Relaxed crystal structures

Cd2SnGeN4 (Pmn21), relaxed in r2SCAN:
{"group": "Pmn2_1", "cell": {"a": 6.604, "b": 6.181, "c": 5.602}, "sites": [["Cd", "4b", 0.248, 0.1616, 0], ["Sn", "2a", 0, 0.3549, 0.5015], ["Ge", "2a", 0, 0.6602, 0.0022], ["N", "2a", 0, 0.3851, 0.8684], ["N", "2a", 0, 0.6483, 0.3328], ["N", "4b", 0.2352, 0.8098, 0.9054]]}

Zn2GeSiN4 (Pmn21), relaxed in r2SCAN:
{"group": "Pmn2_1", "cell": {"a": 6.076, "b": 5.541, "c": 5.115}, "sites": [["Zn", "4b", 0.2505, 0.1657, 0], ["Si", "2a", 0, 0.3393, 0.5001], ["Ge", "2a", 0, 0.6535, 0.0005], ["N", "2a", 0, 0.3546, 0.8402], ["N", "2a", 0, 0.6274, 0.363], ["N", "4b", 0.2598, 0.8143, 0.8985]]}

ZnSiN2 (Pmc21), relaxed in r2SCAN:
{"group": "Pmc2_1", "cell": {"a": 2.974, "b": 5.474, "c": 5.035}, "sites": [["Zn", "2a", 0, 0.167, 0], ["Si", "2b", 0.5, 0.3444, 0.5001], ["N", "2a", 0, 0.1909, 0.4054], ["N", "2b", 0.5, 0.3724, 0.8447]]}

Cd2SnSiN4 (Pmn21), relaxed in r2SCAN:
{"group": "Pmn2_1", "cell": {"a": 6.45, "b": 6.105, "c": 5.52}, "sites": [["Cd", "4b", 0.2474, 0.1613, 0], ["Sn", "2a", 0, 0.36, 0.5024], ["Si", "2a", 0, 0.6623, 0.0026], ["N", "2a", 0, 0.4007, 0.8735], ["N", "2a", 0, 0.6482, 0.317], ["N", "4b", 0.2261, 0.805, 0.9101]]}
